Relaxed structures: F-43m CdTe(100) on Pm-3m BaSnO3(100)

4 cells of CdTe(100) on 5 of BaSnO3(100), with [01-1] along [012]; the film is strained by −0.1% and −0.1% in the plane and +0.3% along its normal. The learned potential PET-MAD placed the film on the substrate, for up to three pairs of terminations. DFT then relaxed up to 6 Å on each side of the interface, with the rest of the substrate held and the rest of the film rigid, and the same atoms of each slab alone.

The interface (25 Ba, 28 Cd, 75 O, 25 Sn and 28 Te atoms), relaxed in r2SCAN+rVV10:
181
Lattice="4.1233 8.2465 0 -8.2465 4.1233 0 0 0 56" pbc="T T F"
O -2.065 2.06 7.453
O -6.188 6.183 7.453
O -2.065 6.183 7.453
O 2.059 6.183 7.453
O -2.065 10.307 7.453
Ba -8.245 4.122 7.577
Ba -4.122 4.122 7.577
Ba 0.001 4.122 7.577
Ba -4.122 8.245 7.577
Ba 0.001 8.245 7.577
Sn -2.063 2.059 9.492
O 0 2.06 9.514
O -6.184 4.122 9.514
O -2.061 4.122 9.514
Sn -6.186 6.183 9.492
O -4.123 6.183 9.514
Sn -2.063 6.183 9.492
O 0 6.183 9.514
Sn 2.061 6.183 9.492
O -6.184 8.245 9.514
O -2.061 8.245 9.514
O 2.062 8.245 9.514
O -4.123 10.307 9.514
Sn -2.063 10.306 9.492
O 0 10.307 9.514
O -2.063 2.062 11.563
Ba -4.126 4.12 11.592
Ba -0.003 4.12 11.592
O -6.186 6.185 11.563
O -2.063 6.185 11.563
O 2.061 6.185 11.563
Ba -4.126 8.244 11.592
Ba -0.002 8.244 11.592
Ba 4.121 8.244 11.592
O -2.063 10.309 11.563
O -4.123 2.062 13.626
Sn -2.062 2.062 13.626
O 0 2.062 13.626
O -6.185 4.123 13.626
O -2.062 4.123 13.626
O 2.062 4.123 13.626
Sn -6.185 6.185 13.626
O -4.123 6.185 13.626
Sn -2.062 6.185 13.626
O 0 6.185 13.626
Sn 2.062 6.185 13.626
O -2.062 8.247 13.626
O 2.062 8.246 13.626
O -4.123 10.308 13.626
Sn -2.062 10.308 13.626
Ba 0 0 15.688
O -2.062 2.062 15.688
Ba -4.123 4.123 15.688
Ba 0 4.123 15.688
O -6.185 6.185 15.688
O -2.062 6.185 15.688
O 2.062 6.185 15.688
Ba -4.123 8.246 15.688
Ba 0 8.246 15.688
O -2.062 10.308 15.688
O -4.123 2.062 17.75
Sn -2.062 2.062 17.75
O 0 2.062 17.75
O -6.185 4.123 17.75
O -2.062 4.123 17.75
O 2.062 4.123 17.75
Sn -6.185 6.185 17.75
O -4.123 6.185 17.75
Sn -2.062 6.185 17.75
O 0 6.185 17.75
Sn 2.062 6.185 17.75
O -2.062 8.247 17.75
O 2.062 8.246 17.75
O -4.123 10.308 17.75
Sn -2.062 10.308 17.75
Ba 0 0 19.811
O -2.062 2.062 19.811
Ba -4.123 4.123 19.811
Ba 0 4.123 19.811
O -6.185 6.185 19.811
O -2.062 6.185 19.811
O 2.062 6.185 19.811
Ba -4.123 8.246 19.811
Ba 0 8.246 19.811
O -2.062 10.308 19.811
Sn -2.066 2.062 21.844
O 0.002 6.192 21.849
O 2.091 8.244 21.836
O -0.007 10.303 21.81
O 0.001 2.088 21.903
O -6.212 4.119 21.868
O -2.067 4.123 21.858
Sn -6.189 6.183 21.887
O -4.129 6.168 21.87
Sn -2.063 6.181 21.854
Sn 2.066 6.189 21.884
O -6.176 8.247 21.904
O -2.068 8.243 21.867
O -4.117 10.286 21.927
Sn -2.058 10.301 21.88
O -2.192 2.007 23.866
Ba -4.156 4.134 23.885
Ba 0.028 4.146 23.922
O -2.036 6.193 23.904
Ba -0.003 8.229 23.881
Ba -4.109 12.355 23.941
O -6.138 6.119 23.979
O 1.97 6.254 23.961
Ba -4.129 8.222 23.96
O -1.927 10.336 23.97
O -4.102 10.325 25.737
O -0.046 2.025 25.765
O -2.098 4.111 25.761
O 2.057 4.149 25.802
Sn -2.028 2.086 25.859
Sn -2.055 6.151 25.931
O -1.959 8.205 25.891
Sn 2.13 6.158 26.043
O 1.889 8.308 26.007
Sn -2.119 10.258 26.038
O -6.058 4.083 26.135
O -4.096 6.078 26.069
Sn -6.268 6.261 26.063
O -0.026 6.289 26.185
O -4.055 2.124 26.296
Cd -4.274 4.196 27.467
Cd 0.108 8.181 27.537
Te -6.398 6.155 28.919
Te 2.306 6.771 28.864
Te -1.842 9.495 29.006
Te -2.146 4.428 29.124
Cd -0.097 0.426 30.185
Cd 1.766 4.476 30.389
Cd -2.262 6.882 30.482
Cd -4.094 2.82 30.594
Te -2.032 1.534 32.046
Te -6.311 3.714 32.121
Te -0.119 5.771 32.113
Te -4.302 7.853 32.117
Cd -1.093 3.672 33.73
Cd -5.216 5.733 33.73
Cd 0.969 7.795 33.73
Cd -3.154 9.857 33.73
Te 0.969 2.641 35.367
Te -3.155 4.702 35.367
Te 3.03 6.764 35.367
Te -1.093 8.826 35.367
Cd -0.062 0.579 37.003
Cd -4.185 2.641 37.003
Cd 2 4.702 37.003
Cd -2.124 6.764 37.003
Te -2.124 1.61 38.64
Te -6.247 3.672 38.64
Te -0.062 5.733 38.64
Te -4.185 7.795 38.64
Cd -1.093 3.672 40.277
Cd -5.216 5.733 40.277
Cd 0.969 7.795 40.277
Cd -3.154 9.857 40.277
Te 0.969 2.641 41.914
Te -3.155 4.702 41.914
Te 3.03 6.764 41.914
Te -1.093 8.826 41.914
Cd -0.062 0.579 43.551
Cd -4.185 2.641 43.551
Cd 2 4.702 43.551
Cd -2.124 6.764 43.551
Te -2.112 1.602 45.179
Te -6.261 3.677 45.179
Te -0.076 5.739 45.179
Te -4.174 7.787 45.179
Cd -1.099 3.672 46.83
Cd -5.218 5.732 46.831
Cd 0.967 7.794 46.831
Cd -3.16 9.857 46.83
Cd -0.06 0.587 48.535
Te 1.113 2.939 48.507
Te -3.299 4.42 48.514
Te 2.885 6.482 48.514
Cd -2.121 6.772 48.535
Te -0.948 9.124 48.507

The strained slab of F-43m CdTe(100) alone (28 Cd and 28 Te atoms), relaxed in r2SCAN+rVV10:
56
Lattice="4.1233 8.2465 0 -8.2465 4.1233 0 0 0 33.6" pbc="T T F"
Te 0.642 2.726 6.935
Te -2.874 4.486 6.934
Cd -5.24 5.665 6.889
Cd 0.944 7.726 6.891
Te -1.419 8.913 6.935
Te -4.937 10.669 6.934
Cd -0.084 0.511 8.611
Cd -4.205 2.575 8.611
Cd 1.977 4.636 8.611
Cd -2.147 6.699 8.611
Te -2.153 1.526 10.265
Te -6.26 3.62 10.265
Te -0.077 5.683 10.264
Te -4.216 7.711 10.265
Cd -1.113 3.603 11.891
Cd -5.236 5.664 11.891
Cd 0.949 7.726 11.891
Cd -3.174 9.788 11.891
Te 0.949 2.572 13.528
Te -3.174 4.634 13.528
Te 3.011 6.695 13.528
Te -1.113 8.757 13.528
Cd -0.082 0.51 15.165
Cd -4.205 2.572 15.165
Cd 1.98 4.634 15.165
Cd -2.143 6.695 15.165
Te -2.143 1.541 16.802
Te -6.267 3.603 16.802
Te -0.082 5.664 16.802
Te -4.205 7.726 16.802
Cd -1.113 3.603 18.439
Cd -5.236 5.664 18.439
Cd 0.949 7.726 18.439
Cd -3.174 9.788 18.439
Te 0.949 2.572 20.076
Te -3.174 4.634 20.076
Te 3.011 6.695 20.076
Te -1.113 8.757 20.076
Cd -0.082 0.51 21.713
Cd -4.205 2.572 21.713
Cd 1.98 4.634 21.713
Cd -2.143 6.695 21.713
Te -2.132 1.534 23.341
Te -6.281 3.609 23.341
Te -0.096 5.67 23.341
Te -4.194 7.719 23.341
Cd -1.118 3.603 24.991
Cd -5.237 5.663 24.992
Cd 0.948 7.725 24.992
Cd -3.18 9.788 24.991
Cd -0.079 0.518 26.697
Te 1.094 2.87 26.669
Te -3.319 4.351 26.676
Te 2.866 6.413 26.676
Cd -2.141 6.703 26.697
Te -0.968 9.055 26.669

The interface (25 Ba, 28 Cd, 75 O, 25 Sn and 28 Te atoms), relaxed in r2SCAN+rVV10:
181
Lattice="4.1233 8.2465 0 -8.2465 4.1233 0 0 0 56" pbc="T T F"
Sn -2.063 2.06 7.316
O -0.001 2.059 7.298
O -6.182 4.122 7.298
O -2.059 4.122 7.298
Sn -6.187 6.184 7.316
O -4.124 6.182 7.298
Sn -2.063 6.184 7.316
O -0.001 6.182 7.298
Sn 2.06 6.184 7.316
O -6.182 8.245 7.298
O -2.059 8.245 7.298
O 2.064 8.245 7.298
O -4.124 10.306 7.298
Sn -2.063 10.307 7.316
O -0.001 10.306 7.298
O -2.062 2.061 9.342
Ba -4.125 4.12 9.289
Ba -0.002 4.12 9.289
O -6.185 6.184 9.342
O -2.062 6.184 9.342
O 2.062 6.184 9.342
Ba -4.125 8.243 9.289
Ba -0.002 8.243 9.289
Ba 4.122 8.243 9.289
O -2.062 10.307 9.342
O -4.123 2.061 11.399
Sn -2.061 2.06 11.404
O 0.001 2.061 11.399
O -6.183 4.122 11.399
O -2.059 4.122 11.399
Sn -6.184 6.183 11.404
O -4.123 6.184 11.399
Sn -2.061 6.183 11.404
O 0.001 6.184 11.399
Sn 2.062 6.183 11.404
O -6.183 8.245 11.399
O -2.059 8.245 11.399
O 2.064 8.245 11.399
O -4.122 10.308 11.399
Sn -2.061 10.306 11.404
Ba 0 0 13.459
O -2.062 2.062 13.459
Ba -4.123 4.123 13.459
Ba 0 4.123 13.459
O -6.185 6.185 13.459
O -2.062 6.185 13.459
O 2.062 6.185 13.459
Ba -4.123 8.246 13.459
Ba 0 8.246 13.459
O -2.062 10.308 13.459
O -4.123 2.062 15.521
Sn -2.062 2.062 15.521
O 0 2.062 15.521
O -6.185 4.123 15.521
O -2.062 4.123 15.521
O 2.062 4.123 15.521
Sn -6.185 6.185 15.521
O -4.123 6.185 15.521
Sn -2.062 6.185 15.521
O 0 6.185 15.521
Sn 2.062 6.185 15.521
O -2.062 8.247 15.521
O 2.062 8.246 15.521
O -4.123 10.308 15.521
Sn -2.062 10.308 15.521
Ba 0 0 17.582
O -2.062 2.062 17.582
Ba -4.123 4.123 17.582
Ba 0 4.123 17.582
O -6.185 6.185 17.582
O -2.062 6.185 17.582
O 2.062 6.185 17.582
Ba -4.123 8.246 17.582
Ba 0 8.246 17.582
O -2.062 10.308 17.582
O -4.123 2.062 19.644
Sn -2.062 2.062 19.644
O 0 2.062 19.644
O -6.185 4.123 19.644
O -2.062 4.123 19.644
O 2.062 4.123 19.644
Sn -6.185 6.185 19.644
O -4.123 6.185 19.644
Sn -2.062 6.185 19.644
O 0 6.185 19.644
Sn 2.062 6.185 19.644
O -2.062 8.247 19.644
O 2.062 8.246 19.644
O -4.123 10.308 19.644
Sn -2.062 10.308 19.644
O -2.093 2.026 21.69
Ba -4.136 4.121 21.688
Ba 0.012 4.126 21.688
O -6.185 6.186 21.696
O -2.031 6.223 21.69
O 2.086 6.183 21.714
Ba 0 8.247 21.691
Ba -4.124 8.258 21.691
O -2.087 10.31 21.714
Ba -4.123 12.359 21.691
Sn -2.071 2.058 23.737
O 0.005 2.058 23.674
O -2.062 4.124 23.663
O -4.128 6.191 23.673
Sn -2.052 6.19 23.737
O -6.182 4.1 23.785
O 2.057 4.148 23.786
Sn -6.185 6.186 23.762
O 0.017 6.182 23.783
Sn 2.062 6.181 23.813
O 2.049 8.223 23.779
O -2.05 8.272 23.782
Sn -2.063 10.314 23.813
O -0.018 10.313 23.783
O -4.124 10.309 23.868
Ba -0.016 0.111 25.723
O -1.993 2.111 25.73
Ba -0.099 4.037 25.715
Ba -4.027 4.213 25.714
O -2.131 6.136 25.73
Ba -4.109 8.137 25.724
O -6.184 6.186 25.768
Ba 0 8.249 25.757
O 2.025 6.229 25.947
O -2.026 10.27 25.948
Cd 1.715 5.832 28.097
Cd -1.721 10.677 28.097
Te -3.19 2.007 28.881
Te -0.934 6.272 28.882
Te -7.616 4.246 29.163
Te -4.746 8.159 29.167
Cd -2.064 4.139 30.507
Cd -6.184 6.203 30.7
Cd 0 8.264 30.666
Cd -4.123 10.33 30.891
Te -0.043 3.134 32.27
Te -4.079 5.151 32.271
Te 2.007 7.255 32.373
Te -2.007 9.277 32.373
Cd -1.031 1.05 33.952
Cd -5.154 3.111 33.952
Cd 1.031 5.173 33.952
Cd -3.092 7.235 33.952
Te -3.092 2.081 35.589
Te -7.215 4.142 35.589
Te -1.031 6.204 35.589
Te -5.154 8.266 35.589
Cd -2.061 4.142 37.226
Cd -6.185 6.204 37.226
Cd 0 8.266 37.226
Cd -4.123 10.327 37.226
Te 0 3.111 38.863
Te -4.123 5.173 38.863
Te 2.062 7.235 38.863
Te -2.061 9.296 38.863
Cd -1.031 1.05 40.5
Cd -5.154 3.111 40.5
Cd 1.031 5.173 40.5
Cd -3.092 7.235 40.5
Te -3.092 2.081 42.136
Te -7.215 4.142 42.136
Te -1.031 6.204 42.136
Te -5.154 8.266 42.136
Cd -2.061 4.142 43.773
Cd -6.185 6.204 43.773
Cd 0 8.266 43.773
Cd -4.123 10.327 43.773
Te -0.014 3.117 45.402
Te -4.112 5.166 45.402
Te 2.073 7.227 45.402
Te -2.076 9.302 45.402
Cd -1.036 1.05 47.052
Cd -5.155 3.11 47.053
Cd 1.03 5.172 47.053
Cd -3.098 7.235 47.052
Te -3.237 1.798 48.737
Te -7.071 4.44 48.729
Te -0.886 6.502 48.729
Te -5.299 7.983 48.737
Cd -2.059 4.15 48.758
Cd -4.121 10.335 48.758

The interface (25 Ba, 28 Cd, 75 O, 25 Sn and 28 Te atoms), relaxed in r2SCAN+rVV10:
181
Lattice="4.1233 8.2465 0 -8.2465 4.1233 0 0 0 60.48" pbc="T T F"
O -0.001 2.059 7.932
O -6.182 4.122 7.932
O -2.059 4.122 7.932
O -4.124 6.182 7.932
O -0.001 6.182 7.932
O -6.182 8.245 7.932
O -2.059 8.245 7.932
O 2.064 8.245 7.932
O -4.124 10.306 7.932
O -0.001 10.306 7.932
Sn -2.063 2.06 7.951
Sn -6.187 6.184 7.951
Sn -2.063 6.184 7.951
Sn 2.06 6.184 7.951
Sn -2.063 10.307 7.951
Ba -4.125 4.12 9.923
Ba -0.002 4.12 9.923
Ba -4.125 8.243 9.923
Ba -0.002 8.243 9.923
Ba 4.122 8.243 9.923
O -2.062 2.061 9.977
O -6.185 6.184 9.977
O -2.062 6.184 9.977
O 2.062 6.184 9.977
O -2.062 10.307 9.977
O -4.123 2.061 12.033
Sn -2.061 2.06 12.039
O 0.001 2.061 12.033
O -6.183 4.122 12.034
O -2.059 4.122 12.034
Sn -6.184 6.183 12.039
O -4.123 6.184 12.033
Sn -2.061 6.183 12.039
O 0.001 6.184 12.033
Sn 2.062 6.183 12.039
O -6.183 8.245 12.034
O -2.059 8.245 12.034
O 2.064 8.245 12.034
O -4.122 10.308 12.033
Sn -2.061 10.306 12.039
Ba 0 0 14.094
O -2.062 2.062 14.094
Ba -4.123 4.123 14.094
Ba 0 4.123 14.094
O -6.185 6.185 14.094
O -2.062 6.185 14.094
O 2.062 6.185 14.094
Ba -4.123 8.246 14.094
Ba 0 8.246 14.094
O -2.062 10.308 14.094
O -4.123 2.062 16.155
Sn -2.062 2.062 16.155
O 0 2.062 16.155
O -6.185 4.123 16.155
O -2.062 4.123 16.155
O 2.062 4.123 16.155
Sn -6.185 6.185 16.155
O -4.123 6.185 16.155
Sn -2.062 6.185 16.155
O 0 6.185 16.155
Sn 2.062 6.185 16.155
O -2.062 8.247 16.155
O 2.062 8.246 16.155
O -4.123 10.308 16.155
Sn -2.062 10.308 16.155
Ba 0 0 18.217
O -2.062 2.062 18.217
Ba -4.123 4.123 18.217
Ba 0 4.123 18.217
O -6.185 6.185 18.217
O -2.062 6.185 18.217
O 2.062 6.185 18.217
Ba -4.123 8.246 18.217
Ba 0 8.246 18.217
O -2.062 10.308 18.217
O -4.123 2.062 20.278
Sn -2.062 2.062 20.278
O 0 2.062 20.278
O -6.185 4.123 20.278
O -2.062 4.123 20.278
O 2.062 4.123 20.278
Sn -6.185 6.185 20.278
O -4.123 6.185 20.278
Sn -2.062 6.185 20.278
O 0 6.185 20.278
Sn 2.062 6.185 20.278
O -2.062 8.247 20.278
O 2.062 8.246 20.278
O -4.123 10.308 20.278
Sn -2.062 10.308 20.278
Ba 0.001 0.001 22.32
O -2.066 2.065 22.337
Ba -4.126 4.125 22.319
Ba -0.001 4.123 22.318
O -6.194 6.199 22.338
O -2.056 6.168 22.338
O 2.061 6.184 22.337
Ba -4.123 8.245 22.319
Ba -0.002 8.246 22.32
O -2.059 10.309 22.337
O -4.115 2.066 24.407
Sn -2.064 2.059 24.408
O -0.01 2.07 24.392
O -6.202 4.124 24.361
O -2.064 4.114 24.42
O 2.057 4.131 24.415
Sn -6.194 6.191 24.41
O -4.126 6.187 24.363
Sn -2.059 6.179 24.41
O 0.004 6.176 24.391
Sn 2.059 6.187 24.406
O -2.047 8.246 24.359
O 2.059 8.249 24.397
O -4.135 10.304 24.394
Sn -2.064 10.308 24.408
Ba -4.194 4.167 26.325
Ba -4.067 8.21 26.326
Ba -0.004 4.121 26.358
O -6.187 6.152 26.44
O -2.064 6.22 26.441
Ba -0.036 8.244 26.359
O -2.072 10.307 26.43
Ba -4.102 12.357 26.36
O -2.004 2.016 26.472
O 2.018 6.235 26.46
Te -2.546 2.502 28.964
Te 2.399 5.589 28.994
Cd -2.511 4.296 31.069
Cd -5.976 7.899 31.064
Cd 0.215 9.8 31.147
Cd -4.631 10.725 31.212
Te -4.255 6.088 32.46
Te -0.124 4.023 32.611
Te -2.203 10.223 32.557
Te 1.879 8.172 32.764
Cd -5.306 4.077 34.215
Cd -3.223 8.11 34.212
Cd -1.131 2.007 34.275
Cd 0.842 6.05 34.278
Te -3.233 3.006 35.879
Te -7.356 5.067 35.879
Te -1.171 7.129 35.879
Te -5.295 9.191 35.879
Cd -2.202 5.067 37.516
Cd -6.325 7.129 37.516
Cd -0.14 9.191 37.516
Cd -4.264 11.252 37.516
Te -0.14 4.036 39.153
Te -4.264 6.098 39.153
Te 1.921 8.16 39.153
Te -2.202 10.221 39.153
Cd -1.171 1.975 40.79
Cd -5.295 4.036 40.79
Cd 0.891 6.098 40.79
Cd -3.233 8.16 40.79
Te -3.233 3.006 42.427
Te -7.356 5.067 42.427
Te -1.171 7.129 42.427
Te -5.295 9.191 42.427
Cd -2.202 5.067 44.064
Cd -6.325 7.129 44.064
Cd -0.14 9.191 44.064
Cd -4.264 11.252 44.064
Te -0.14 4.036 45.701
Te -4.264 6.098 45.701
Te 1.921 8.16 45.701
Te -2.202 10.221 45.701
Cd -1.179 1.953 47.329
Cd -5.286 4.057 47.326
Cd 0.899 6.119 47.326
Cd -3.241 8.138 47.329
Te -3.229 3.017 48.976
Te -7.35 5.075 48.981
Te -1.165 7.137 48.981
Te -5.291 9.202 48.976
Cd 1.395 3.289 50.5
Cd -1.667 4.815 50.506
Cd -0.666 9.474 50.5
Cd -3.728 10.999 50.506
Te -0.164 3.987 52.57
Te -2.226 10.172 52.57

The strained slab of F-43m CdTe(100) alone (28 Cd and 28 Te atoms), relaxed in r2SCAN+rVV10:
56
Lattice="4.1233 8.2465 0 -8.2465 4.1233 0 0 0 38.4" pbc="T T F"
Te -3.233 2.996 7.415
Te -5.299 9.183 7.414
Cd -2.487 4.529 9.473
Cd -6.079 7.668 9.474
Cd 0.109 9.727 9.474
Cd -4.545 10.713 9.473
Te -0.158 4.035 11.017
Te -4.281 6.096 11.011
Te 1.906 8.155 11.012
Te -2.217 10.219 11.017
Cd -1.164 1.957 12.659
Cd -5.321 4.043 12.661
Cd 0.864 6.103 12.661
Cd -3.225 8.143 12.659
Te -3.244 2.997 14.289
Te -7.368 5.059 14.289
Te -1.183 7.12 14.289
Te -5.306 9.182 14.289
Cd -2.213 5.059 15.926
Cd -6.337 7.12 15.926
Cd -0.152 9.182 15.926
Cd -4.275 11.243 15.926
Te -0.152 4.028 17.563
Te -4.275 6.089 17.563
Te 1.91 8.151 17.563
Te -2.214 10.213 17.563
Cd -1.183 1.966 19.2
Cd -5.306 4.028 19.2
Cd 0.879 6.089 19.2
Cd -3.244 8.151 19.2
Te -3.244 2.997 20.837
Te -7.368 5.059 20.837
Te -1.183 7.12 20.837
Te -5.306 9.182 20.837
Cd -2.213 5.059 22.474
Cd -6.337 7.12 22.474
Cd -0.152 9.182 22.474
Cd -4.275 11.243 22.474
Te -0.152 4.028 24.111
Te -4.275 6.089 24.111
Te 1.91 8.151 24.111
Te -2.214 10.213 24.111
Cd -1.19 1.944 25.739
Cd -5.297 4.048 25.735
Cd 0.888 6.11 25.735
Cd -3.252 8.129 25.739
Te -3.241 3.008 27.386
Te -7.362 5.067 27.391
Te -1.177 7.128 27.391
Te -5.303 9.193 27.386
Cd 1.384 3.28 28.91
Cd -1.678 4.806 28.916
Cd -0.678 9.465 28.91
Cd -3.74 10.991 28.916
Te -0.176 3.978 30.98
Te -2.237 10.163 30.98
